Relaxed surfaces of MnCr2O6 (P42/mnm)

Miller indices refer to the conventional cell with roughly a = 4.4 Å, c = 8.7 Å. A slab's termination, or an adsorbate's site, needn't be the most stable one. Unless it was free, the lattice is the bulk crystal's, which may come from another functional.

A (001) slab (16 Cr, 8 Mn and 48 O atoms, net moment 56 μB), relaxed in r2SCAN:
72
Lattice="6.2215 0 0 0 6.2215 0 0 0 30.207" pbc="T T F"
O 0.002 2.435 6.047
O 3.113 5.546 6.047
O 3.113 2.029 6.931
O 0.002 5.14 6.931
Cr 3.113 0.371 7.212
Cr 0.002 3.481 7.212
Mn 0.002 0.014 8.485
O 1.218 3.106 8.474
Mn 3.113 3.124 8.485
O 5.007 3.106 8.474
O 1.897 6.217 8.474
O 4.329 6.217 8.474
O 0.002 1.173 9.989
O 3.112 4.284 9.989
O 3.112 1.778 10.054
Cr 0.002 3.064 10.063
O 0.003 4.888 10.054
Cr 3.113 6.175 10.063
Cr 3.113 3.024 11.449
Cr 0.002 6.135 11.449
O 1.225 3.025 11.484
O 4.999 3.025 11.483
O 1.89 6.136 11.484
O 4.337 6.136 11.483
O 0.003 1.146 12.913
O 3.112 1.807 12.914
Mn 0.001 3.027 12.935
O 3.112 4.256 12.913
O 0.003 4.918 12.914
Mn 3.114 6.138 12.935
O 1.222 3.032 14.362
Cr 3.108 3.032 14.354
O 4.996 3.032 14.363
Cr 0.007 6.142 14.354
O 1.893 6.142 14.362
O 4.341 6.142 14.363
O 0.008 1.144 15.819
O 3.107 1.808 15.82
Cr 6.216 3.032 15.828
O 3.107 4.255 15.819
O 0.008 4.919 15.82
Cr 3.121 6.143 15.828
Mn 3.088 3.032 17.248
Mn 0.027 6.142 17.248
O 1.209 3.032 17.269
O 4.981 3.032 17.27
O 1.906 6.142 17.269
O 4.355 6.142 17.27
O 0.032 1.145 18.699
O 3.083 1.808 18.7
Cr 6.182 3.032 18.73
O 3.083 4.255 18.699
O 0.032 4.919 18.7
Cr 3.154 6.143 18.73
Cr 3.073 3.032 20.121
O 4.91 3.032 20.141
Cr 0.042 6.143 20.121
O 4.427 6.143 20.141
O 1.193 3.032 20.183
O 1.922 6.143 20.183
O 0.094 1.135 21.715
O 3.021 1.818 21.715
Mn 0.028 3.032 21.685
O 3.021 4.246 21.715
O 0.094 4.929 21.715
Mn 3.087 6.143 21.685
Cr 3.454 3.032 22.961
Cr 5.882 6.143 22.961
O 5.127 3.032 23.21
O 4.21 6.143 23.21
O 2.453 3.032 24.16
O 0.662 6.143 24.16
